Relaxed surfaces of Ca3SbN (Pm-3m)

Miller indices refer to the conventional cell with roughly a = 4.9 Å. A slab's termination, or an adsorbate's site, needn't be the most stable one. Unless it was free, the lattice is the bulk crystal's, which may come from another functional.

A (110) slab (15 Ca, 5 N and 5 Sb atoms), relaxed in r2SCAN:
25
Lattice="4.8465 0 0 0 6.8539 0 0 0 32.1549" pbc="T T F"
Ca 2.423 1.957 7.935
N 2.423 0.177 9.233
Ca 0 6.707 9.222
Sb 0 3.331 9.28
Ca 2.423 5.016 10.752
Ca 2.423 1.604 11.1
Sb 0 6.81 12.65
Ca 0 3.445 12.653
N 2.423 3.436 12.65
Ca 2.423 5.174 14.321
Ca 2.423 1.751 14.404
N 2.423 0.018 16.077
Sb 0 3.428 16.077
Ca 0 6.837 16.077
Ca 2.423 1.751 17.751
Ca 2.423 5.174 17.834
Ca 0 3.445 19.502
N 2.423 3.436 19.505
Sb 0 6.81 19.505
Ca 2.423 1.604 21.055
Ca 2.423 5.016 21.403
N 2.423 0.177 22.921
Sb 0 3.331 22.875
Ca 0 6.707 22.933
Ca 2.423 1.957 24.22

A (110) slab (15 Ca, 5 N and 5 Sb atoms), relaxed in r2SCAN with the first 10 atoms held:
25
Lattice="4.8465 0 0 0 6.8539 0 0 0 30.4414" pbc="T T F"
Ca 2.423 1.713 12.65
Ca 2.423 5.14 12.65
Sb 0 0 14.364
Ca 0 3.427 14.364
N 2.423 3.427 14.364
Ca 2.423 1.713 16.077
Ca 2.423 5.14 16.077
Ca 0 0 17.791
N 2.423 0 17.791
Sb 0 3.427 17.791
Ca 0 3.427 7.197
Sb 0 0 7.661
N 2.423 3.427 7.71
Ca 2.423 1.703 9.157
Ca 2.423 5.151 9.157
Ca 0 0 10.916
N 2.423 0 11.008
Sb 0 3.427 11.048
Ca 2.423 1.699 19.453
Ca 2.423 5.155 19.453
Ca 0 3.427 21.124
Sb 0 0 21.294
N 2.423 3.427 21.294
Ca 2.423 1.805 22.886
Ca 2.423 5.049 22.886

A (100) slab (9 Ca, 3 N and 3 Sb atoms), relaxed in r2SCAN with the first 5 atoms held:
15
Lattice="4.8465 0 0 0 4.8465 0 0 0 27.1362" pbc="T T F"
Ca 2.423 0 12.356
Ca 0 2.423 12.356
N 2.423 2.423 12.356
Sb 0 0 14.78
Ca 2.423 2.423 14.78
Ca 2.423 0 7.518
Ca 0 2.423 7.518
N 2.423 2.423 7.565
Sb 0 0 9.816
Ca 2.423 2.423 9.946
Ca 2.423 0 17.25
Ca 0 2.423 17.25
N 2.423 2.423 17.203
Sb 0 0 19.458
Ca 2.423 2.423 19.628

A (211) slab (18 Ca, 6 N and 6 Sb atoms), relaxed in r2SCAN:
30
Lattice="6.8539 0 0 0 8.3943 0 0 0 26.8914" pbc="T T F"
Ca 6.744 0.001 7.209
Sb 6.74 2.824 8.491
Ca 3.313 2.56 8.707
N 6.739 6.977 8.706
Ca 1.533 5.622 9.425
Ca 5.089 5.623 9.423
N 3.313 4.15 10.317
Ca 6.738 0.046 10.489
Sb 3.312 8.361 10.534
Ca 1.572 2.819 11.511
Ca 5.054 2.82 11.511
Ca 3.313 5.639 12.39
N 6.739 1.443 12.501
Sb 6.739 5.571 12.472
Ca 1.598 0 13.446
Ca 5.025 0 13.446
Sb 3.312 2.823 14.42
N 3.312 6.951 14.39
Ca 6.74 2.756 14.501
Ca 1.627 5.574 15.38
Ca 4.999 5.575 15.381
Sb 6.739 0.033 16.358
Ca 3.311 8.349 16.402
N 6.74 4.244 16.574
Ca 1.662 2.771 17.468
Ca 4.96 2.772 17.466
N 3.312 1.418 18.185
Ca 6.74 5.834 18.184
Sb 3.313 5.57 18.401
Ca 3.317 -0.001 19.683

A (210) slab (36 Ca, 12 N and 12 Sb atoms), relaxed in r2SCAN:
60
Lattice="9.6929 0 0 0 10.837 0 0 0 28.0245" pbc="T T F"
Sb 9.658 10.731 7.701
Ca 2.388 5.35 7.799
Ca 9.328 3.097 8.091
N 2.541 3.404 8.648
Ca 5.017 3.448 8.631
Ca 7.54 8.535 8.701
Ca 2.18 8.754 8.712
N 7.235 3.116 8.814
Ca 2.217 1.236 9.528
Sb 4.784 6.667 9.52
Ca 7.409 1.083 9.723
Sb 0.097 6.487 9.723
Ca 7.426 4.445 10.612
N 7.243 9.673 10.716
N 2.457 9.799 10.696
Ca 2.33 4.265 10.83
Ca 0.01 9.811 10.838
Ca 4.847 9.71 10.868
Sb 4.84 2.135 11.784
Ca 2.436 7.562 11.844
Sb 0.014 2.164 11.935
Ca 7.281 7.574 11.901
Ca 7.284 0.003 12.946
Ca 2.427 0.087 12.894
Ca 4.865 5.378 12.874
N 7.282 5.435 12.923
Ca 0.006 5.415 12.97
N 2.436 5.432 12.956
Ca 7.276 3.239 13.921
Sb 0.009 8.677 14.02
Sb 4.856 8.663 14.004
Ca 2.429 3.264 14.103
N 2.436 1.067 15.102
Ca 4.853 1.087 15.055
N 7.283 1.071 15.068
Ca 7.274 6.416 15.13
Ca 2.437 6.499 15.078
Ca 0.018 1.124 15.151
Sb 4.861 4.338 16.09
Ca 2.435 9.765 16.123
Sb 9.687 4.367 16.24
Ca 7.282 9.777 16.181
Ca 7.176 2.237 17.195
Ca 4.856 7.528 17.187
Ca 0 7.629 17.157
N 7.304 7.54 17.328
N 2.397 7.666 17.308
Ca 2.579 2.057 17.412
Sb 4.944 0.015 18.301
Ca 2.563 5.419 18.301
Ca 7.064 5.267 18.496
Sb 9.63 10.672 18.504
N 2.389 3.386 19.211
Ca 7.027 8.585 19.312
Ca 2.694 8.804 19.324
Ca 0.17 3.054 19.393
N 7.387 3.099 19.377
Ca 4.482 3.405 19.933
Ca 7.235 1.152 20.226
Sb 4.811 6.608 20.323
